Relaxed structures from a DFT study of Ta on In's site in In2O3 (Ia-3)

They can include metastable forms and reference structures, such as a clean host or a free molecule. Learned potentials proposed many of the starting structures, and made any amorphous part.

A periodic cell (In63O96Ta, charge +2), relaxed in HSE06:
160
Lattice="-10.1395 0 10.1395 -10.1395 0 -10.1395 0 -10.1395 -10.1395" pbc="T T T"
In -10.465 -10.133 -17.709
O -8.946 -9.015 -16.774
O -11.713 -8.94 -16.36
In -10.127 -7.59 -15.542
In -7.605 -9.798 -15.209
O -13.644 -8.939 -14.097
O -9.024 -8.577 -14.015
O -11.259 -6.635 -14.017
O -6.264 -9.015 -13.644
In -4.745 -10.133 -12.709
In -12.673 -7.605 -12.668
In -7.616 -7.598 -12.681
In -10.476 -5.075 -12.677
O -11.326 -9.025 -11.704
O -8.943 -6.188 -11.7
O -6.172 -6.642 -11.353
O -14.091 -8.577 -11.336
O -3.898 -8.628 -11.266
O -11.704 -6.252 -11.254
O -11.261 -3.492 -11.334
O -8.555 -8.946 -11.246
In -10.139 -7.609 -10.477
In -12.675 -9.803 -10.139
Ta -2.535 -9.805 -10.139
In -7.608 -5.413 -10.143
In -12.675 -4.72 -10.139
In -15.211 -7.609 -9.801
In -5.094 -7.573 -9.815
In -10.11 -2.565 -9.816
O -11.814 -1.094 -9.131
O -16.795 -8.946 -9.032
O -6.559 -8.947 -9.022
O -1.172 -8.628 -9.012
O -13.646 -6.252 -9.024
O -3.504 -6.32 -9.028
O -8.57 -3.882 -9.02
O -11.258 -8.577 -8.943
O -9.016 -6.64 -8.941
O -14.089 -3.492 -8.944
O -3.74 -9.174 -8.724
O -14.024 -9.025 -8.574
O -16.406 -6.188 -8.578
O -6.261 -6.183 -8.578
O -11.328 -3.894 -8.577
O -9.012 -1.127 -8.589
In -17.734 -7.598 -7.597
In -12.677 -7.605 -7.61
In -7.597 -7.601 -7.597
In -2.513 -7.573 -7.588
In -14.873 -5.076 -7.601
In -9.796 -5.068 -7.601
In -4.735 -5.067 -7.594
In -12.694 -2.547 -7.587
In -7.609 -2.537 -7.598
O -14.014 -1.097 -6.653
O -8.933 -9.024 -6.633
O -11.335 -6.174 -6.639
O -1.188 -6.182 -6.635
O -16.406 -3.954 -6.639
O -6.269 -3.955 -6.629
O -16.325 -8.577 -6.263
O -6.156 -8.585 -6.282
O -3.953 -6.651 -6.277
O -14.091 -6.635 -6.262
O -9.032 -3.498 -6.268
O -11.266 -1.557 -6.306
O -11.705 -8.939 -6.182
O -18.711 -6.261 -6.184
O -8.574 -6.266 -6.181
O -13.653 -3.872 -6.182
O -3.507 -3.879 -6.176
O -6.641 -1.194 -6.187
In -10.139 -7.605 -5.418
In -15.218 -2.536 -5.409
In -5.07 -2.533 -5.406
In -7.605 -9.8 -5.069
In -12.673 -5.411 -5.077
In -2.537 -5.411 -5.062
In -17.745 -4.724 -5.069
In -7.605 -4.725 -5.069
In -12.683 -0.335 -5.068
In -15.222 -7.59 -4.736
In -5.071 -7.605 -4.72
In -10.14 -2.533 -4.733
O -16.778 -6.261 -3.955
O -6.637 -6.266 -3.957
O -11.703 -3.879 -3.963
O -1.557 -3.872 -3.957
O -8.569 -1.194 -3.952
O -13.636 -8.939 -3.919
O -9.054 -8.585 -3.857
O -11.258 -6.651 -3.862
O -16.323 -3.503 -3.875
O -6.178 -3.498 -3.871
O -14.093 -1.563 -3.884
O -3.944 -1.557 -3.833
O -6.278 -9.024 -3.506
O -14.022 -6.182 -3.504
O -3.875 -6.174 -3.499
O -19.084 -3.954 -3.5
O -8.941 -3.955 -3.51
O -11.331 -1.118 -3.525
In -12.697 -7.573 -2.55
In -2.516 -2.547 -2.552
In -7.614 -7.602 -2.542
In -15.557 -5.058 -2.54
In -10.475 -5.067 -2.545
In -5.414 -5.068 -2.537
In -17.734 -2.539 -2.538
In -12.676 -2.54 -2.539
In -7.601 -2.537 -2.541
In -14.869 -0.001 -2.533
In -9.794 -0.003 -2.533
O -8.949 -6.183 -1.561
O -14.008 -3.967 -1.56
O -3.882 -3.894 -1.562
O -16.41 -1.108 -1.561
O -6.199 -1.127 -1.55
O -11.469 -9.173 -1.415
O -6.194 -6.64 -1.198
O -11.251 -3.528 -1.198
O -19.157 -1.57 -1.194
O -9.002 -1.568 -1.196
O -8.651 -8.947 -1.117
O -11.706 -6.32 -1.11
O -16.773 -3.878 -1.113
O -6.641 -3.882 -1.118
O -13.644 -1.204 -1.117
O -3.395 -1.094 -1.008
In -10.116 -7.573 -0.323
In -5.1 -2.566 -0.323
In -15.211 -2.537 -0.337
In -7.603 -5.413 0.005
In -12.675 -4.736 0
In -17.752 -0.341 -0.002
In -7.598 -0.341 0.002
In -10.139 -2.537 0.338
O -8.577 -3.878 1.113
O -11.705 -1.204 1.118
O -9.038 -6.643 1.214
O -14.098 -3.528 1.199
O -16.348 -1.568 1.196
O -6.193 -1.57 1.195
O -11.342 -3.967 1.561
O -8.94 -1.108 1.562
In -9.793 -5.058 2.541
In -12.674 -2.54 2.539
In -7.616 -2.539 2.539
In -15.556 -0.003 2.533
In -10.481 0 2.534
In -5.426 -0.028 2.538
O -14.019 -1.118 3.526
O -9.026 -3.503 3.876
O -11.257 -1.563 3.884
O -6.639 -1.201 3.956
In -12.667 -0.335 5.068
In -10.132 -2.536 5.41
O -8.571 -1.201 6.184
O -11.335 -1.097 6.654
In -9.784 -0.028 7.602

A periodic cell (In63O96Ta, charge +2), relaxed in DD-r2SCAN (23.2% exact exchange):
160
Lattice="-10.079 0 10.079 -10.079 0 -10.079 0 -10.079 -10.079" pbc="T T T"
In -10.401 -10.073 -17.602
O -8.89 -8.962 -16.675
O -11.643 -8.884 -16.26
In -10.068 -7.544 -15.449
In -7.56 -9.739 -15.118
O -13.562 -8.882 -14.016
O -8.974 -8.525 -13.929
O -11.189 -6.595 -13.931
O -6.229 -8.962 -13.561
In -4.719 -10.073 -12.633
In -12.598 -7.558 -12.592
In -7.571 -7.551 -12.606
In -10.414 -5.043 -12.601
O -11.261 -8.973 -11.634
O -8.888 -6.146 -11.631
O -14.011 -8.524 -11.27
O -6.131 -6.604 -11.288
O -11.193 -3.469 -11.269
O -8.504 -8.889 -11.176
O -3.875 -8.579 -11.199
O -11.634 -6.216 -11.184
In -10.079 -7.562 -10.414
In -12.599 -9.743 -10.078
Ta -2.52 -9.746 -10.078
In -7.562 -5.379 -10.083
In -12.599 -4.692 -10.078
In -5.064 -7.527 -9.755
In -10.051 -2.548 -9.757
In -15.12 -7.562 -9.743
O -11.74 -1.094 -9.075
O -16.694 -8.889 -8.98
O -6.523 -8.891 -8.971
O -1.166 -8.579 -8.957
O -3.482 -6.283 -8.977
O -13.565 -6.216 -8.973
O -8.517 -3.855 -8.97
O -11.188 -8.524 -8.887
O -8.965 -6.6 -8.886
O -14.006 -3.469 -8.888
O -3.722 -9.116 -8.666
O -13.937 -8.973 -8.523
O -16.311 -6.146 -8.526
O -6.226 -6.142 -8.527
O -11.262 -3.874 -8.525
O -8.953 -1.116 -8.538
In -17.627 -7.551 -7.55
In -12.601 -7.558 -7.564
In -7.552 -7.555 -7.552
In -14.785 -5.043 -7.555
In -9.738 -5.036 -7.557
In -7.564 -2.521 -7.554
In -2.501 -7.529 -7.541
In -4.707 -5.035 -7.549
In -12.616 -2.532 -7.541
O -8.878 -8.972 -6.594
O -11.27 -6.133 -6.6
O -1.184 -6.143 -6.596
O -16.31 -3.931 -6.599
O -6.234 -3.933 -6.59
O -13.927 -1.086 -6.613
O -11.195 -1.548 -6.268
O -16.225 -8.525 -6.227
O -6.117 -8.531 -6.246
O -14.01 -6.595 -6.226
O -3.933 -6.611 -6.24
O -8.981 -3.476 -6.232
O -11.637 -8.882 -6.141
O -18.599 -6.224 -6.143
O -8.522 -6.229 -6.142
O -3.486 -3.853 -6.137
O -13.571 -3.846 -6.141
O -6.602 -1.188 -6.147
In -10.078 -7.558 -5.386
In -15.126 -2.518 -5.376
In -5.041 -2.517 -5.374
In -7.56 -9.74 -5.039
In -12.598 -5.377 -5.046
In -2.522 -5.377 -5.032
In -17.639 -4.694 -5.039
In -7.56 -4.696 -5.039
In -12.606 -0.332 -5.036
In -5.042 -7.558 -4.692
In -15.131 -7.544 -4.708
In -10.079 -2.517 -4.704
O -13.556 -8.884 -3.897
O -16.678 -6.224 -3.935
O -6.598 -6.229 -3.936
O -11.634 -3.853 -3.941
O -1.549 -3.845 -3.937
O -14.011 -1.552 -3.858
O -8.518 -1.188 -3.931
O -9.002 -8.531 -3.832
O -11.187 -6.61 -3.837
O -16.224 -3.48 -3.85
O -6.139 -3.476 -3.846
O -3.925 -1.548 -3.81
O -6.242 -8.972 -3.484
O -13.936 -6.143 -3.482
O -3.85 -6.133 -3.478
O -18.968 -3.931 -3.478
O -8.886 -3.933 -3.487
O -11.265 -1.108 -3.502
In -7.568 -7.555 -2.526
In -12.619 -7.529 -2.536
In -15.463 -5.026 -2.526
In -10.413 -5.035 -2.529
In -5.382 -5.036 -2.521
In -17.629 -2.521 -2.523
In -12.6 -2.523 -2.523
In -7.556 -2.521 -2.524
In -2.504 -2.532 -2.537
In -14.78 0.001 -2.518
In -9.737 -0.002 -2.517
O -8.894 -6.142 -1.551
O -13.922 -3.946 -1.551
O -3.858 -3.874 -1.553
O -16.314 -1.098 -1.552
O -6.167 -1.116 -1.54
O -11.398 -9.116 -1.412
O -6.155 -6.6 -1.192
O -11.182 -3.505 -1.192
O -19.047 -1.559 -1.19
O -8.952 -1.558 -1.189
O -8.597 -8.891 -1.107
O -11.638 -6.283 -1.1
O -16.673 -3.852 -1.104
O -6.602 -3.855 -1.108
O -13.563 -1.197 -1.108
O -3.379 -1.094 -1.003
In -10.056 -7.527 -0.322
In -15.12 -2.521 -0.335
In -5.069 -2.548 -0.32
In -7.558 -5.379 0.006
In -12.599 -4.707 0.001
In -17.646 -0.337 -0.002
In -7.553 -0.337 0.003
In -10.079 -2.521 0.336
O -8.526 -3.852 1.105
O -11.636 -1.197 1.109
O -8.989 -6.604 1.21
O -14.017 -3.505 1.193
O -16.247 -1.557 1.191
O -6.152 -1.559 1.191
O -11.277 -3.945 1.553
O -8.885 -1.098 1.554
In -9.736 -5.026 2.527
In -12.599 -2.523 2.524
In -7.57 -2.521 2.524
In -15.462 -0.002 2.518
In -10.419 0.001 2.52
In -5.393 -0.024 2.525
O -13.934 -1.108 3.504
O -8.975 -3.48 3.851
O -11.187 -1.552 3.859
O -6.599 -1.193 3.936
In -12.593 -0.332 5.038
In -10.072 -2.518 5.377
O -8.521 -1.193 6.144
O -11.272 -1.086 6.614
In -9.727 -0.024 7.556

A periodic cell (In63O96Ta, charge +2), relaxed in r2SCAN:
160
Lattice="-10.1569 0 10.1569 -10.1569 0 -10.1569 0 -10.1569 -10.1569" pbc="T T T"
In -10.482 -10.149 -17.739
O -8.96 -9.029 -16.804
O -11.735 -8.954 -16.386
In -10.146 -7.602 -15.569
In -7.618 -9.813 -15.235
O -13.666 -8.952 -14.122
O -9.042 -8.59 -14.038
O -11.277 -6.647 -14.04
O -6.277 -9.029 -13.665
In -4.754 -10.149 -12.73
In -12.695 -7.617 -12.69
In -7.63 -7.609 -12.704
In -10.495 -5.082 -12.699
O -11.347 -9.041 -11.725
O -8.959 -6.195 -11.722
O -14.117 -8.589 -11.356
O -6.181 -6.654 -11.374
O -11.281 -3.494 -11.354
O -8.569 -8.959 -11.264
O -3.906 -8.644 -11.286
O -11.725 -6.263 -11.272
In -10.157 -7.621 -10.495
In -12.697 -9.818 -10.156
Ta -2.54 -9.825 -10.156
In -7.62 -5.421 -10.161
In -12.697 -4.728 -10.156
In -15.237 -7.621 -9.817
In -5.101 -7.586 -9.833
In -10.13 -2.568 -9.832
O -11.835 -1.1 -9.145
O -16.825 -8.959 -9.048
O -6.573 -8.96 -9.039
O -11.276 -8.589 -8.957
O -1.174 -8.644 -9.027
O -9.032 -6.652 -8.956
O -13.669 -6.263 -9.04
O -3.508 -6.329 -9.045
O -8.583 -3.886 -9.037
O -14.112 -3.494 -8.958
O -3.748 -9.19 -8.738
O -14.046 -9.041 -8.587
O -16.435 -6.195 -8.591
O -6.272 -6.192 -8.592
O -11.348 -3.903 -8.589
O -9.025 -1.126 -8.602
In -17.764 -7.609 -7.609
In -12.699 -7.617 -7.623
In -7.609 -7.614 -7.611
In -2.519 -7.588 -7.603
In -14.898 -5.082 -7.614
In -9.812 -5.076 -7.615
In -4.742 -5.075 -7.607
In -12.713 -2.55 -7.6
In -7.623 -2.54 -7.612
O -11.356 -6.183 -6.652
O -16.434 -3.96 -6.652
O -14.036 -1.096 -6.666
O -8.948 -9.039 -6.646
O -1.191 -6.191 -6.648
O -6.281 -3.962 -6.643
O -16.351 -8.59 -6.274
O -6.166 -8.596 -6.293
O -3.961 -6.664 -6.288
O -14.117 -6.647 -6.273
O -9.049 -3.502 -6.279
O -11.283 -1.56 -6.315
O -11.727 -8.952 -6.191
O -18.742 -6.271 -6.192
O -8.586 -6.276 -6.191
O -13.674 -3.876 -6.19
O -3.512 -3.884 -6.186
O -6.654 -1.196 -6.196
In -10.156 -7.617 -5.428
In -15.243 -2.538 -5.419
In -5.08 -2.537 -5.416
In -7.618 -9.815 -5.078
In -12.696 -5.42 -5.084
In -2.541 -5.42 -5.071
In -17.775 -4.729 -5.078
In -7.618 -4.732 -5.078
In -12.704 -0.335 -5.075
In -15.248 -7.602 -4.743
In -5.081 -7.617 -4.728
In -10.157 -2.537 -4.74
O -16.809 -6.271 -3.964
O -6.651 -6.276 -3.964
O -11.724 -3.884 -3.97
O -1.563 -3.876 -3.965
O -8.582 -1.196 -3.96
O -13.659 -8.954 -3.927
O -9.071 -8.596 -3.863
O -11.276 -6.664 -3.868
O -16.351 -3.505 -3.881
O -6.188 -3.502 -3.877
O -14.118 -1.566 -3.889
O -3.954 -1.56 -3.84
O -6.289 -9.039 -3.51
O -14.045 -6.191 -3.507
O -3.881 -6.183 -3.504
O -19.116 -3.96 -3.504
O -8.956 -3.962 -3.513
O -11.351 -1.118 -3.528
In -12.718 -7.588 -2.553
In -2.524 -2.55 -2.556
In -7.627 -7.614 -2.545
In -15.584 -5.065 -2.545
In -10.494 -5.075 -2.549
In -5.424 -5.076 -2.541
In -17.765 -2.54 -2.542
In -12.698 -2.543 -2.542
In -7.614 -2.54 -2.544
In -14.894 0.001 -2.538
In -9.811 -0.002 -2.536
O -8.965 -6.192 -1.563
O -14.032 -3.974 -1.564
O -3.889 -3.903 -1.566
O -16.439 -1.107 -1.565
O -6.212 -1.126 -1.554
O -11.489 -9.19 -1.418
O -6.204 -6.652 -1.2
O -11.27 -3.531 -1.2
O -19.193 -1.572 -1.197
O -9.019 -1.571 -1.198
O -8.664 -8.961 -1.117
O -11.728 -6.329 -1.111
O -16.803 -3.882 -1.114
O -6.654 -3.886 -1.118
O -13.667 -1.205 -1.118
O -3.402 -1.1 -1.01
In -10.136 -7.586 -0.323
In -5.107 -2.568 -0.324
In -15.237 -2.54 -0.338
In -7.617 -5.421 0.006
In -12.697 -4.743 0.001
In -17.783 -0.34 -0.001
In -7.61 -0.34 0.003
In -10.157 -2.54 0.339
O -8.59 -3.882 1.115
O -11.727 -1.205 1.119
O -9.055 -6.654 1.219
O -14.124 -3.531 1.202
O -16.375 -1.571 1.199
O -6.2 -1.572 1.199
O -11.362 -3.974 1.566
O -8.955 -1.107 1.566
In -9.81 -5.065 2.546
In -12.696 -2.543 2.544
In -7.628 -2.54 2.543
In -15.583 -0.002 2.538
In -10.5 0.001 2.539
In -5.433 -0.024 2.542
O -14.043 -1.118 3.529
O -9.043 -3.505 3.882
O -11.276 -1.566 3.89
O -6.651 -1.201 3.964
In -12.69 -0.335 5.077
In -10.151 -2.538 5.42
O -8.586 -1.201 6.194
O -11.358 -1.096 6.667
In -9.803 -0.024 7.616
